Computed properties of Fr2AsIBr4 (I4mm)

This crystal was built from Fr2PBr5 (I4mm; itself a constructed crystal) by replacing 20% of the Br by I in an ordered pattern, then replacing P by As.

How was it computed?
Our DFT code relaxed the cell in r2SCAN, with our DFT code's soft PAW datasets, plane waves to 500 eV, Gaussian smearing of 0.02 eV. A copy was also relaxed with the hybrid HSE06 (VASP) and PBEsol (our DFT code).

Computing times, on virtual CPUs of a shared AMD EPYC server
Method | k-points | One run
r2SCAN (our DFT code) | 4×4×4 | 84 s on 1 CPU
PBEsol (our DFT code) | 4×4×4 | 46 s on 1 CPU
r2SCAN+SOC (our DFT code) | 4×4×4 | 76 s on 2 CPUs
MS0 (VASP) | 4×4×4 | not given
DD-r2SCANH (VASP) | 2×2×2 | not given
HSE06 (VASP) | 2×2×2 | not given
One run is the wall time to compute the 8-atom cell from scratch, at fixed geometry with those k-points, plus any analysis of its bands, orbitals and charges, which differs between methods. One run of DD-r2SCANH (VASP) leaves out the run for its permittivity. Semilocal runs correct the energies, forces and stresses of HSE06 (VASP) for a coarse k-mesh, and a single run's time leaves them out.

Spin-orbit coupling is left out of the properties listed below, though the crystal holds I. The formation energy's elemental references include the Br2 molecule and the I2 molecule. The HSE06 k-mesh is coarse, which can put its gap about 0.05 eV off.

Where are the atoms?
The crystal is tetragonal, I4mm (No. 107), with a = 8.334 Å, c = 10.102 Å. Its sites are As 2a (0, 0, 0.7660); I 2a (0, 0, 0.0220); Br 8c (0.274, 0.274, 0.2456); Fr 4b (0, 1/2, 0.4957). As has 4 Br at 2.67 and 1 I at 2.59 Å.

What does the calculation predict?
Property | Method and value
Band gap (eV) | r2SCAN gives 2.72, HSE06 gives 3.33, PBEsol gives 2.36
Formation energy (eV/atom) | r2SCAN gives −1.341, HSE06 gives −1.206, PBEsol gives −1.222
Volume per atom (Å³) | r2SCAN gives 43.85, HSE06 gives 44.73, PBEsol gives 41.32
Bulk modulus (GPa) | HSE06 gives 8, PBEsol gives 10
Harmonic-mean electron mass (m_e) | r2SCAN gives 0.939, HSE06 gives 0.897, PBEsol gives 0.846
Harmonic-mean hole mass (m_e) | HSE06 gives 2.49, PBEsol gives 1.53

In r2SCAN the gap is indirect; the valence edge is mainly Br p. The hybrid DD-r2SCANH in the program VASP disagrees on the band gap, giving 4.36 eV.

What is known of its stability?
At 0 K, r2SCAN finds no imaginary vibration at the zone centre.